Relaxed point defects in GaN (P63mc)

Each is one defect in a periodic cell, named by the atoms that it adds and removes. Nearby atoms may have rearranged, and its site needn't be the most stable one. Unless it was free, the lattice is the bulk crystal's, which may come from another functional.

Os in place of one Ga atom (Ga35N36Os, charge -1), loosely relaxed in r2SCAN:
72
Lattice="9.5494 0 0 4.7747 8.27 0 0 0 10.3669" pbc="T T T"
Ga 6.415 1.867 0.023
Ga 7.967 4.546 0.02
Ga 4.767 4.605 0.006
Ga 11.119 4.562 0.007
Ga 9.545 7.358 0.005
Ga 12.756 7.397 0.007
Ga 3.258 1.903 0.052
Ga 6.357 7.243 0.058
N 9.495 1.873 1.92
N 3.204 1.853 1.996
N 6.337 1.856 1.973
N 4.762 4.605 1.962
N 7.93 4.61 1.971
N 11.136 4.606 1.96
N 6.366 7.327 2
N 9.54 7.359 1.964
N 12.722 7.355 1.959
Ga 1.548 0.947 2.506
Ga 4.775 0.919 2.616
Ga 7.943 0.938 2.557
Ga 3.17 3.694 2.605
Ga 6.353 3.685 2.608
Ga 9.53 3.683 2.558
Ga 4.754 6.438 2.606
Ga 7.962 6.431 2.615
Ga 11.133 6.439 2.593
N 1.58 0.934 4.507
N 7.94 0.927 4.523
N 9.541 3.699 4.524
N 4.776 0.921 4.562
N 3.172 3.7 4.552
N 6.355 3.689 4.561
N 4.755 6.442 4.552
N 7.963 6.439 4.56
N 11.133 6.445 4.557
Ga 3.177 1.852 5.147
Ga 9.53 1.857 5.129
Ga 6.359 7.361 5.145
Ga 6.364 1.847 5.196
Ga 4.765 4.608 5.195
Ga 7.955 4.602 5.195
Ga 11.123 4.605 5.194
Ga 9.544 7.361 5.209
Ga 12.72 7.374 5.195
N 6.353 1.846 7.147
N 3.183 1.856 7.096
N 9.51 1.861 7.061
N 4.76 4.603 7.137
N 7.944 4.6 7.145
N 6.352 7.338 7.091
N 11.118 4.6 7.15
N 9.534 7.36 7.161
N 12.716 7.372 7.153
Ga 1.566 0.931 7.645
Ga 4.756 0.933 7.797
Ga 7.961 0.95 7.815
Ga 3.168 3.681 7.773
Ga 6.352 3.685 7.789
Ga 9.528 3.659 7.816
Ga 4.764 6.444 7.773
Ga 7.936 6.44 7.799
Ga 11.129 6.439 7.804
N 1.986 0.661 9.536
N 3.197 3.705 9.72
N 6.347 3.693 9.737
N 4.76 6.414 9.72
N 7.977 6.381 9.748
N 11.148 6.437 9.749
N 4.828 0.942 9.751
N 8.005 0.983 9.768
N 9.528 3.631 9.761
Os 10.057 1.557 10.198

Os in place of one Ga atom (Ga35N36Os, charge +1), loosely relaxed in r2SCAN:
72
Lattice="9.5494 0 0 4.7747 8.27 0 0 0 10.3669" pbc="T T T"
Ga 3.213 1.864 0.03
Ga 6.315 1.862 0.03
Ga 4.77 4.602 0.008
Ga 7.92 4.63 0.027
Ga 11.168 4.624 0.029
Ga 6.369 7.315 0.029
Ga 12.717 7.31 0.031
Ga 9.542 7.358 0.012
N 9.537 1.84 1.932
N 3.177 1.843 1.967
N 6.35 1.844 1.966
N 4.765 4.597 1.956
N 7.944 4.602 1.964
N 11.136 4.599 1.966
N 6.358 7.349 1.965
N 12.722 7.348 1.967
N 9.54 7.354 1.958
Ga 1.594 0.914 2.602
Ga 4.764 0.916 2.611
Ga 7.931 0.913 2.603
Ga 3.179 3.682 2.61
Ga 6.352 3.682 2.608
Ga 9.538 3.695 2.601
Ga 4.766 6.429 2.609
Ga 7.954 6.439 2.612
Ga 11.126 6.437 2.611
N 1.579 0.928 4.554
N 4.768 0.922 4.555
N 7.956 0.927 4.555
N 3.181 3.683 4.554
N 6.359 3.684 4.553
N 9.544 3.676 4.553
N 4.771 6.436 4.553
N 7.955 6.44 4.555
N 11.134 6.439 4.555
Ga 3.181 1.848 5.181
Ga 6.355 1.848 5.181
Ga 9.542 1.845 5.199
Ga 4.769 4.601 5.194
Ga 7.947 4.602 5.183
Ga 11.141 4.601 5.182
Ga 6.36 7.352 5.184
Ga 9.545 7.358 5.192
Ga 12.729 7.351 5.182
N 3.175 1.846 7.135
N 6.345 1.847 7.135
N 4.763 4.599 7.147
N 7.94 4.602 7.138
N 11.136 4.601 7.135
N 6.354 7.349 7.138
N 12.721 7.345 7.135
N 9.538 7.355 7.144
N 9.535 1.84 7.182
Ga 1.604 0.91 7.738
Ga 7.916 0.906 7.731
Ga 9.539 3.709 7.738
Ga 4.76 0.923 7.768
Ga 3.174 3.681 7.776
Ga 6.353 3.681 7.777
Ga 4.763 6.434 7.777
Ga 7.947 6.437 7.771
Ga 11.127 6.435 7.769
N 1.627 0.904 9.721
N 4.764 0.922 9.727
N 7.897 0.894 9.717
N 3.177 3.684 9.732
N 6.363 3.683 9.733
N 9.545 3.732 9.719
N 4.769 6.443 9.734
N 7.957 6.443 9.724
N 11.129 6.438 9.727
Os 9.528 1.838 10.261

Os in place of one Ga atom (Ga35N36Os, charge +3, atomic moments summing to 1.8 μB), loosely relaxed in r2SCAN:
72
Lattice="9.5494 0 0 4.7747 8.27 0 0 0 10.3669" pbc="T T T"
Ga 3.262 1.887 0.031
Ga 6.301 1.884 0.031
Ga 4.785 4.599 0.009
Ga 7.895 4.642 0.029
Ga 11.224 4.636 0.03
Ga 6.378 7.269 0.029
Ga 12.739 7.269 0.031
Ga 9.558 7.354 0.018
N 9.552 1.834 1.853
N 3.19 1.84 1.953
N 6.367 1.841 1.954
N 4.779 4.593 1.951
N 7.957 4.595 1.951
N 11.149 4.593 1.952
N 6.37 7.344 1.951
N 9.554 7.35 1.955
N 12.738 7.343 1.954
Ga 1.669 0.874 2.621
Ga 4.778 0.906 2.614
Ga 7.887 0.873 2.625
Ga 3.197 3.68 2.616
Ga 6.361 3.681 2.616
Ga 9.552 3.757 2.622
Ga 4.78 6.419 2.616
Ga 7.972 6.437 2.615
Ga 11.134 6.436 2.614
N 1.593 0.923 4.542
N 7.969 0.923 4.544
N 9.556 3.672 4.543
N 4.781 0.92 4.551
N 3.192 3.679 4.552
N 6.372 3.679 4.553
N 4.782 6.434 4.553
N 7.965 6.435 4.552
N 11.147 6.435 4.551
Ga 3.199 1.849 5.177
Ga 6.362 1.848 5.178
Ga 9.555 1.84 5.167
Ga 4.781 4.597 5.189
Ga 7.953 4.602 5.18
Ga 11.159 4.601 5.178
Ga 6.371 7.341 5.179
Ga 12.741 7.34 5.178
Ga 9.556 7.354 5.188
N 3.188 1.839 7.14
N 6.365 1.84 7.141
N 9.55 1.834 7.147
N 4.778 4.593 7.14
N 7.959 4.595 7.144
N 11.147 4.594 7.14
N 6.37 7.347 7.144
N 12.736 7.344 7.141
N 9.554 7.351 7.138
Ga 1.611 0.911 7.672
Ga 7.941 0.907 7.671
Ga 9.554 3.691 7.671
Ga 4.777 0.911 7.754
Ga 3.194 3.679 7.76
Ga 6.363 3.679 7.76
Ga 4.778 6.423 7.761
Ga 7.97 6.436 7.757
Ga 11.137 6.434 7.754
N 4.781 0.914 9.719
N 7.984 0.934 9.743
N 1.571 0.952 9.744
N 9.567 3.637 9.741
N 3.194 3.681 9.719
N 6.377 3.679 9.719
N 4.785 6.438 9.721
N 7.977 6.441 9.716
N 11.141 6.437 9.718
Os 9.549 1.836 10.32

Os in place of one Ga atom (Ga35N36Os, charge -3), loosely relaxed in r2SCAN:
72
Lattice="9.5494 0 0 4.7747 8.27 0 0 0 10.3669" pbc="T T T"
Ga 12.866 7.463 0.039
Ga 6.217 7.49 0.056
Os 9.568 1.507 0.531
N 3.201 1.815 1.921
N 6.356 1.815 1.922
N 4.779 4.555 1.943
N 7.949 4.615 1.95
N 11.158 4.614 1.948
N 6.404 7.24 2.021
N 12.703 7.24 2
N 9.553 7.339 1.954
N 9.556 2.027 2.437
Ga 1.564 0.863 2.483
Ga 7.996 0.862 2.473
Ga 4.778 0.912 2.559
Ga 3.169 3.649 2.561
Ga 6.389 3.648 2.562
Ga 9.553 3.835 2.648
Ga 4.777 6.397 2.585
Ga 7.977 6.413 2.61
Ga 11.131 6.413 2.605
N 1.634 0.893 4.508
N 4.785 0.908 4.522
N 7.937 0.892 4.5
N 3.182 3.674 4.523
N 6.384 3.672 4.525
N 4.781 6.411 4.539
N 9.557 3.771 4.609
N 7.98 6.43 4.565
N 11.134 6.433 4.562
Ga 9.559 1.856 5.023
Ga 3.191 1.827 5.148
Ga 6.38 1.825 5.148
Ga 4.782 4.577 5.168
Ga 7.957 4.61 5.23
Ga 11.158 4.612 5.226
Ga 6.376 7.349 5.154
Ga 12.738 7.349 5.154
Ga 9.556 7.352 5.208
N 9.551 1.865 7.012
N 3.203 1.846 7.089
N 6.359 1.843 7.092
N 4.779 4.576 7.112
N 6.361 7.336 7.09
N 12.739 7.334 7.091
N 7.945 4.613 7.16
N 11.159 4.61 7.158
N 9.551 7.35 7.157
Ga 1.566 0.935 7.695
Ga 7.994 0.93 7.7
Ga 4.779 0.928 7.78
Ga 3.184 3.67 7.778
Ga 6.373 3.668 7.779
Ga 9.551 3.655 7.821
Ga 4.777 6.423 7.755
Ga 11.161 6.447 7.829
Ga 7.936 6.453 7.836
N 1.634 0.928 9.56
N 7.947 0.915 9.57
N 4.787 0.947 9.725
N 3.189 3.686 9.721
N 6.378 3.683 9.722
N 9.551 3.775 9.711
N 4.777 6.377 9.679
N 7.903 6.499 9.769
N 11.192 6.485 9.764
Ga 3.128 1.836 10.321
Ga 6.449 1.833 10.324
Ga 11.116 4.606 10.35
Ga 4.783 4.583 10.353
Ga 7.99 4.618 10.351
Ga 9.55 7.359 10.352

Os in place of one Ga atom (Ga35N36Os, charge -2, atomic moments summing to 0.9 μB), loosely relaxed in r2SCAN:
72
Lattice="9.5494 0 0 4.7747 8.27 0 0 0 10.3669" pbc="T T T"
Os 9.558 1.647 0.562
N 3.207 1.832 1.925
N 6.344 1.834 1.926
N 7.951 4.618 1.943
N 11.154 4.614 1.94
N 9.553 7.348 1.949
N 4.779 4.583 1.951
N 6.387 7.301 1.961
N 12.72 7.3 1.952
Ga 1.617 0.886 2.536
Ga 7.933 0.885 2.533
N 9.548 1.957 2.488
Ga 4.776 0.92 2.567
Ga 3.175 3.665 2.568
Ga 6.381 3.666 2.569
Ga 9.551 3.81 2.642
Ga 4.778 6.426 2.576
Ga 7.964 6.43 2.584
Ga 11.143 6.427 2.581
N 1.638 0.901 4.528
N 4.783 0.918 4.527
N 7.928 0.9 4.526
N 3.186 3.68 4.528
N 6.378 3.678 4.53
N 4.781 6.43 4.532
N 7.969 6.439 4.538
N 11.144 6.44 4.539
N 9.558 3.761 4.598
Ga 9.558 1.855 5.045
Ga 3.194 1.837 5.168
Ga 6.371 1.836 5.17
Ga 4.782 4.593 5.167
Ga 7.956 4.616 5.206
Ga 11.16 4.616 5.207
Ga 6.376 7.355 5.167
Ga 9.556 7.355 5.183
Ga 12.736 7.355 5.17
N 9.552 1.847 7.02
N 3.198 1.842 7.111
N 6.362 1.84 7.115
N 4.779 4.587 7.117
N 7.948 4.602 7.141
N 11.159 4.602 7.143
N 6.367 7.336 7.107
N 9.553 7.347 7.135
N 12.737 7.337 7.111
Ga 1.564 0.932 7.72
Ga 7.995 0.931 7.725
Ga 4.778 0.919 7.774
Ga 9.552 3.645 7.776
Ga 3.188 3.671 7.777
Ga 6.37 3.671 7.777
Ga 4.779 6.428 7.764
Ga 7.952 6.436 7.798
Ga 11.151 6.434 7.796
N 1.601 0.916 9.621
N 7.974 0.911 9.631
N 4.786 0.927 9.719
N 3.196 3.683 9.721
N 6.369 3.683 9.722
N 9.554 3.664 9.692
N 4.782 6.41 9.704
N 7.952 6.448 9.736
N 11.16 6.442 9.737
Ga 3.143 1.835 10.329
Ga 6.427 1.836 10.331
Ga 7.998 4.569 10.343
Ga 11.113 4.563 10.343
Ga 4.782 4.592 10.364
Ga 6.321 7.411 10.362
Ga 9.556 7.352 10.355
Ga 12.787 7.4 10.357

Os in place of one Ga atom (Ga35N36Os, atomic moments summing to 0.8 μB), loosely relaxed in r2SCAN:
72
Lattice="9.5494 0 0 4.7747 8.27 0 0 0 10.3669" pbc="T T T"
Ga 3.273 1.861 0.018
Ga 6.384 1.869 0.02
Ga 4.765 4.604 0.002
Ga 7.948 4.584 0.017
Ga 11.137 4.598 0.013
Ga 6.395 7.263 0.02
Ga 9.559 7.352 -0.001
Ga 12.745 7.368 0.013
N 3.187 1.841 1.96
N 6.351 1.849 1.966
N 9.524 1.856 1.953
N 4.766 4.6 1.953
N 7.942 4.603 1.964
N 11.137 4.602 1.96
N 6.368 7.345 1.961
N 9.548 7.354 1.952
N 12.728 7.354 1.96
Ga 1.58 0.925 2.574
Ga 4.775 0.915 2.599
Ga 7.944 0.925 2.585
Ga 3.176 3.684 2.594
Ga 6.357 3.683 2.601
Ga 9.539 3.688 2.586
Ga 4.766 6.435 2.595
Ga 7.964 6.435 2.599
Ga 11.139 6.437 2.595
N 1.594 0.924 4.541
N 4.784 0.918 4.545
N 7.963 0.925 4.545
N 3.184 3.686 4.543
N 9.551 3.68 4.546
N 4.773 6.435 4.543
N 7.97 6.433 4.544
N 11.146 6.437 4.55
N 6.364 3.683 4.55
Ga 3.196 1.848 5.158
Ga 6.371 1.845 5.183
Ga 9.551 1.845 5.182
Ga 4.774 4.6 5.188
Ga 7.958 4.597 5.184
Ga 11.141 4.599 5.187
Ga 6.371 7.344 5.157
Ga 9.555 7.354 5.188
Ga 12.735 7.359 5.186
N 3.204 1.845 7.108
N 6.369 1.845 7.133
N 9.562 1.832 7.147
N 4.768 4.597 7.137
N 7.952 4.59 7.133
N 11.135 4.595 7.143
N 6.371 7.324 7.105
N 9.551 7.352 7.139
N 12.732 7.359 7.142
Ga 1.634 0.89 7.683
Ga 4.785 0.921 7.771
Ga 7.953 0.929 7.782
Ga 3.178 3.675 7.771
Ga 6.36 3.68 7.779
Ga 9.539 3.679 7.785
Ga 4.774 6.434 7.77
Ga 7.963 6.424 7.774
Ga 11.143 6.434 7.781
N 1.83 0.765 9.628
N 4.827 0.922 9.725
N 7.953 0.95 9.745
N 3.182 3.68 9.725
N 6.353 3.693 9.73
N 9.528 3.696 9.742
N 4.777 6.435 9.723
N 7.991 6.403 9.722
N 11.155 6.438 9.731
Os 9.813 1.697 10.26

Os in place of one Ga atom (Ga35N36Os, charge +2, atomic moments summing to 0.9 μB), loosely relaxed in r2SCAN:
72
Lattice="9.5494 0 0 4.7747 8.27 0 0 0 10.3669" pbc="T T T"
Ga 3.23 1.882 0.045
Ga 6.292 1.884 0.039
Ga 4.781 4.608 0.015
Ga 7.915 4.638 0.03
Ga 11.191 4.627 0.042
Ga 6.374 7.305 0.031
Ga 12.725 7.279 0.038
Ga 9.55 7.361 0.022
N 9.545 1.841 1.892
N 3.181 1.845 1.974
N 6.354 1.846 1.968
N 4.771 4.598 1.96
N 7.95 4.602 1.959
N 11.142 4.597 1.972
N 6.364 7.349 1.96
N 12.728 7.346 1.968
N 9.547 7.356 1.963
Ga 1.618 0.898 2.612
Ga 4.767 0.914 2.624
Ga 7.906 0.896 2.618
Ga 3.187 3.684 2.624
Ga 6.356 3.686 2.619
Ga 9.539 3.719 2.611
Ga 4.773 6.426 2.619
Ga 7.963 6.441 2.617
Ga 11.128 6.436 2.623
N 1.584 0.928 4.552
N 4.774 0.924 4.563
N 7.962 0.928 4.553
N 3.187 3.684 4.563
N 6.366 3.684 4.56
N 9.549 3.676 4.551
N 4.776 6.438 4.56
N 7.96 6.44 4.558
N 11.14 6.439 4.562
Ga 3.187 1.85 5.186
Ga 9.549 1.845 5.188
Ga 6.358 1.851 5.186
Ga 4.775 4.602 5.198
Ga 7.951 4.604 5.186
Ga 11.148 4.602 5.185
Ga 12.734 7.348 5.186
Ga 6.366 7.351 5.187
Ga 9.55 7.358 5.196
N 3.179 1.846 7.144
N 6.355 1.846 7.148
N 4.77 4.599 7.15
N 7.949 4.602 7.145
N 11.141 4.599 7.143
N 12.727 7.348 7.148
N 6.361 7.351 7.146
N 9.545 7.357 7.147
N 9.538 1.838 7.172
Ga 1.605 0.913 7.716
Ga 7.926 0.908 7.705
Ga 9.545 3.703 7.713
Ga 4.765 0.92 7.768
Ga 3.182 3.683 7.777
Ga 6.358 3.686 7.773
Ga 4.772 6.431 7.774
Ga 7.958 6.44 7.767
Ga 11.129 6.435 7.768
N 4.765 0.923 9.73
N 1.598 0.956 9.73
N 3.189 3.689 9.736
N 6.374 3.688 9.731
N 9.574 3.675 9.725
N 4.78 6.448 9.732
N 7.967 6.447 9.724
N 11.131 6.436 9.73
N 7.92 0.908 9.759
Os 9.507 1.822 10.284

Os in place of one Ga atom (Ga35N36Os, charge +3, atomic moments summing to 1.8 μB), relaxed in HSE06:
72
Lattice="9.5494 0 0 4.7747 8.27 0 0 0 10.3669" pbc="T T T"
Ga 3.261 1.888 0.034
Ga 6.3 1.885 0.034
Ga 4.785 4.599 0.007
Ga 7.893 4.641 0.033
Ga 11.224 4.634 0.034
Ga 6.376 7.268 0.033
Ga 12.74 7.267 0.034
Ga 9.557 7.354 0.02
N 9.551 1.836 1.837
N 3.189 1.84 1.956
N 6.366 1.841 1.956
N 4.778 4.593 1.951
N 7.957 4.595 1.953
N 11.149 4.592 1.955
N 6.369 7.345 1.953
N 9.553 7.35 1.959
N 12.738 7.343 1.956
Ga 1.672 0.873 2.62
Ga 4.778 0.907 2.614
Ga 7.882 0.872 2.622
Ga 3.197 3.681 2.616
Ga 6.36 3.682 2.616
Ga 9.552 3.763 2.62
Ga 4.779 6.419 2.616
Ga 7.972 6.437 2.614
Ga 11.134 6.436 2.614
N 1.595 0.923 4.539
N 7.968 0.923 4.54
N 9.556 3.674 4.539
N 4.782 0.921 4.551
N 3.193 3.68 4.552
N 6.373 3.681 4.553
N 4.784 6.433 4.552
N 7.967 6.436 4.551
N 11.149 6.435 4.551
Ga 3.201 1.849 5.176
Ga 9.556 1.84 5.154
Ga 6.362 1.85 5.177
Ga 4.782 4.597 5.19
Ga 7.953 4.603 5.179
Ga 11.161 4.602 5.176
Ga 6.372 7.34 5.178
Ga 12.742 7.339 5.176
Ga 9.558 7.354 5.188
N 3.188 1.839 7.141
N 6.365 1.84 7.142
N 9.55 1.834 7.136
N 4.779 4.593 7.142
N 7.959 4.595 7.145
N 11.147 4.593 7.142
N 6.37 7.347 7.144
N 12.736 7.345 7.142
N 9.553 7.35 7.141
Ga 1.608 0.912 7.661
Ga 7.944 0.908 7.661
Ga 9.554 3.688 7.661
Ga 4.777 0.911 7.755
Ga 3.193 3.679 7.76
Ga 6.364 3.679 7.762
Ga 4.779 6.424 7.761
Ga 7.97 6.436 7.758
Ga 11.137 6.434 7.756
N 4.78 0.915 9.724
N 7.996 0.941 9.748
N 1.556 0.959 9.748
N 9.567 3.62 9.746
N 3.194 3.68 9.723
N 6.378 3.679 9.724
N 4.785 6.439 9.724
N 7.974 6.439 9.722
N 11.142 6.435 9.723
Os 9.547 1.834 10.32

Os in place of one Ga atom (Ga35N36Os, charge +2, atomic moments summing to 0.9 μB), loosely relaxed in HSE06:
72
Lattice="9.5494 0 0 4.7747 8.27 0 0 0 10.3669" pbc="T T T"
Ga 3.224 1.879 0.043
Ga 6.3 1.881 0.042
Ga 4.779 4.607 0.014
Ga 7.919 4.633 0.032
Ga 11.188 4.622 0.043
Ga 6.373 7.309 0.031
Ga 12.727 7.283 0.041
Ga 9.549 7.359 0.026
N 9.541 1.84 1.872
N 3.175 1.844 1.973
N 6.356 1.846 1.971
N 4.77 4.599 1.961
N 7.951 4.599 1.961
N 11.135 4.594 1.973
N 12.727 7.347 1.97
N 6.362 7.352 1.96
N 9.545 7.356 1.968
Ga 1.611 0.901 2.607
Ga 4.764 0.917 2.619
Ga 7.909 0.897 2.617
Ga 3.185 3.684 2.619
Ga 6.354 3.687 2.618
Ga 9.538 3.711 2.609
Ga 4.772 6.428 2.616
Ga 7.959 6.44 2.614
Ga 11.127 6.435 2.619
N 1.586 0.929 4.548
N 9.548 3.678 4.55
N 4.774 0.925 4.561
N 7.959 0.928 4.551
N 3.185 3.686 4.559
N 6.365 3.687 4.56
N 4.776 6.439 4.558
N 7.959 6.442 4.556
N 11.139 6.442 4.56
Ga 9.548 1.845 5.177
Ga 3.187 1.852 5.184
Ga 6.357 1.854 5.186
Ga 4.774 4.603 5.199
Ga 7.951 4.607 5.186
Ga 11.148 4.604 5.185
Ga 12.734 7.348 5.185
Ga 6.365 7.352 5.185
Ga 9.549 7.359 5.199
N 3.181 1.845 7.144
N 7.951 4.601 7.147
N 11.14 4.598 7.145
N 12.728 7.349 7.149
N 6.363 7.352 7.146
N 6.357 1.845 7.151
N 9.54 1.838 7.164
N 4.771 4.598 7.152
N 9.546 7.356 7.153
Ga 1.605 0.914 7.71
Ga 7.931 0.909 7.701
Ga 9.546 3.699 7.712
Ga 4.766 0.92 7.772
Ga 3.183 3.682 7.778
Ga 6.359 3.685 7.776
Ga 4.773 6.432 7.775
Ga 7.958 6.439 7.77
Ga 11.132 6.434 7.772
N 4.767 0.925 9.738
N 1.581 0.966 9.729
N 3.188 3.688 9.739
N 6.376 3.686 9.737
N 9.576 3.654 9.727
N 4.78 6.45 9.736
N 7.964 6.443 9.731
N 11.134 6.434 9.737
N 7.943 0.92 9.765
Os 9.515 1.823 10.288

Os in place of one Ga atom (Ga35N36Os, charge +1), loosely relaxed in HSE06:
72
Lattice="9.5494 0 0 4.7747 8.27 0 0 0 10.3669" pbc="T T T"
Ga 3.205 1.86 0.028
Ga 6.322 1.859 0.03
Ga 4.769 4.602 0.007
Ga 7.925 4.627 0.026
Ga 11.161 4.619 0.027
Ga 6.369 7.323 0.025
Ga 12.718 7.317 0.028
Ga 9.541 7.358 0.012
N 9.537 1.84 1.922
N 3.173 1.843 1.967
N 6.354 1.843 1.968
N 4.764 4.598 1.957
N 7.946 4.599 1.965
N 11.131 4.597 1.965
N 6.357 7.353 1.964
N 9.539 7.355 1.96
N 12.721 7.352 1.966
Ga 1.589 0.917 2.601
Ga 4.763 0.919 2.607
Ga 7.937 0.916 2.603
Ga 3.177 3.682 2.607
Ga 6.352 3.683 2.607
Ga 9.538 3.688 2.601
Ga 4.765 6.432 2.606
Ga 7.951 6.438 2.607
Ga 11.126 6.436 2.607
N 1.582 0.928 4.552
N 4.768 0.924 4.552
N 7.953 0.928 4.554
N 3.18 3.685 4.552
N 6.359 3.685 4.553
N 9.543 3.679 4.553
N 4.769 6.437 4.552
N 7.954 6.441 4.552
N 11.132 6.441 4.552
Ga 3.181 1.849 5.181
Ga 6.354 1.85 5.182
Ga 9.542 1.844 5.189
Ga 4.769 4.602 5.195
Ga 7.947 4.604 5.183
Ga 11.14 4.603 5.181
Ga 6.359 7.353 5.182
Ga 9.543 7.359 5.194
Ga 12.727 7.352 5.18
N 3.177 1.845 7.136
N 6.349 1.845 7.137
N 4.765 4.598 7.149
N 7.942 4.601 7.14
N 11.136 4.599 7.136
N 6.356 7.348 7.138
N 12.722 7.346 7.136
N 9.54 7.354 7.148
N 9.537 1.839 7.177
Ga 1.604 0.91 7.736
Ga 7.922 0.906 7.733
Ga 9.54 3.704 7.738
Ga 4.763 0.923 7.771
Ga 3.174 3.68 7.777
Ga 6.355 3.68 7.778
Ga 4.765 6.435 7.777
Ga 7.949 6.436 7.774
Ga 11.13 6.434 7.772
N 1.611 0.914 9.721
N 4.765 0.925 9.732
N 7.915 0.905 9.721
N 3.176 3.682 9.736
N 6.365 3.681 9.738
N 9.544 3.711 9.721
N 4.769 6.445 9.737
N 7.955 6.441 9.73
N 11.131 6.436 9.732
Os 9.53 1.836 10.271

Os in place of one Ga atom (Ga35N36Os, atomic moments summing to 0.8 μB), relaxed in HSE06:
72
Lattice="9.5494 0 0 4.7747 8.27 0 0 0 10.3669" pbc="T T T"
Ga 3.182 1.822 0.014
Ga 6.368 1.839 0.013
Ga 4.76 4.578 0.003
Ga 7.912 4.636 0.032
Ga 11.156 4.64 0.026
Ga 6.354 7.324 0.023
Ga 12.74 7.337 0.019
Ga 9.539 7.353 0.001
N 9.545 1.855 1.948
N 3.175 1.835 1.964
N 6.357 1.837 1.963
N 4.761 4.588 1.956
N 7.939 4.606 1.976
N 11.133 4.604 1.972
N 6.353 7.344 1.971
N 12.726 7.35 1.967
N 9.539 7.353 1.956
Ga 1.576 0.92 2.587
Ga 4.767 0.917 2.598
Ga 7.957 0.926 2.585
Ga 3.172 3.673 2.599
Ga 6.352 3.674 2.599
Ga 9.536 3.683 2.597
Ga 4.763 6.425 2.6
Ga 7.95 6.442 2.606
Ga 11.13 6.443 2.603
N 3.176 3.678 4.549
N 6.356 3.68 4.549
N 4.768 6.429 4.549
N 1.576 0.927 4.555
N 4.769 0.923 4.551
N 7.963 0.93 4.555
N 9.542 3.682 4.562
N 7.954 6.444 4.553
N 11.134 6.444 4.552
Ga 3.176 1.841 5.183
Ga 6.36 1.843 5.181
Ga 9.545 1.849 5.211
Ga 4.765 4.595 5.192
Ga 7.943 4.606 5.179
Ga 11.14 4.605 5.18
Ga 6.356 7.353 5.18
Ga 9.543 7.358 5.194
Ga 12.73 7.355 5.178
N 3.174 1.834 7.136
N 6.353 1.838 7.134
N 4.759 4.586 7.144
N 7.929 4.606 7.127
N 11.142 4.606 7.13
N 6.349 7.339 7.127
N 12.726 7.343 7.127
N 9.538 7.351 7.147
N 9.541 1.851 7.204
Ga 1.603 0.893 7.775
Ga 4.765 0.921 7.782
Ga 7.929 0.9 7.767
Ga 3.166 3.669 7.781
Ga 6.354 3.673 7.779
Ga 9.533 3.735 7.751
Ga 4.763 6.425 7.779
Ga 7.941 6.437 7.786
Ga 11.135 6.438 7.781
N 1.64 0.835 9.719
N 4.777 0.925 9.735
N 7.921 0.867 9.717
N 3.161 3.665 9.737
N 6.359 3.674 9.733
N 9.518 3.875 9.699
N 4.768 6.414 9.733
N 7.945 6.447 9.733
N 11.145 6.452 9.733
Os 9.554 1.952 10.242

Os in place of one Ga atom (Ga35N36Os, charge -1), relaxed in HSE06:
72
Lattice="9.5494 0 0 4.7747 8.27 0 0 0 10.3669" pbc="T T T"
Ga 3.252 1.9 0.045
Ga 6.411 1.861 0.017
Ga 4.765 4.605 0.005
Ga 7.968 4.555 0.016
Ga 11.109 4.564 0.002
Ga 6.353 7.254 0.049
Ga 9.544 7.359 0
Ga 12.751 7.405 0.003
N 9.503 1.867 1.932
N 3.201 1.85 1.99
N 6.344 1.853 1.971
N 4.761 4.604 1.964
N 7.935 4.604 1.971
N 11.133 4.604 1.96
N 6.368 7.328 1.992
N 9.543 7.357 1.962
N 12.722 7.357 1.959
Ga 1.549 0.944 2.515
Ga 4.777 0.919 2.609
Ga 7.953 0.94 2.558
Ga 3.169 3.691 2.602
Ga 6.354 3.684 2.606
Ga 9.532 3.672 2.56
Ga 4.756 6.439 2.602
Ga 7.963 6.429 2.609
Ga 11.135 6.438 2.592
N 1.586 0.929 4.516
N 7.942 0.925 4.528
N 9.544 3.7 4.529
N 4.779 0.921 4.559
N 3.175 3.697 4.551
N 6.358 3.687 4.56
N 4.759 6.44 4.551
N 7.964 6.437 4.557
N 11.136 6.443 4.556
Ga 9.533 1.856 5.13
Ga 6.362 7.358 5.15
Ga 3.181 1.849 5.151
Ga 6.367 1.846 5.197
Ga 4.768 4.606 5.195
Ga 7.957 4.6 5.198
Ga 11.126 4.604 5.194
Ga 9.547 7.359 5.206
Ga 12.723 7.372 5.194
N 6.356 1.846 7.148
N 3.187 1.856 7.1
N 9.517 1.857 7.067
N 4.762 4.601 7.141
N 7.947 4.598 7.148
N 6.353 7.335 7.096
N 11.121 4.599 7.151
N 9.535 7.359 7.16
N 12.719 7.37 7.152
Ga 1.575 0.926 7.64
Ga 4.76 0.933 7.796
Ga 7.963 0.947 7.816
Ga 3.167 3.68 7.775
Ga 6.356 3.683 7.79
Ga 9.532 3.659 7.819
Ga 4.763 6.443 7.774
Ga 7.939 6.438 7.799
Ga 11.132 6.439 7.801
N 1.952 0.686 9.542
N 3.192 3.705 9.724
N 6.349 3.692 9.741
N 4.757 6.417 9.723
N 7.969 6.392 9.749
N 11.148 6.439 9.748
N 4.817 0.942 9.751
N 7.989 0.98 9.764
N 9.522 3.647 9.759
Os 10.022 1.578 10.201
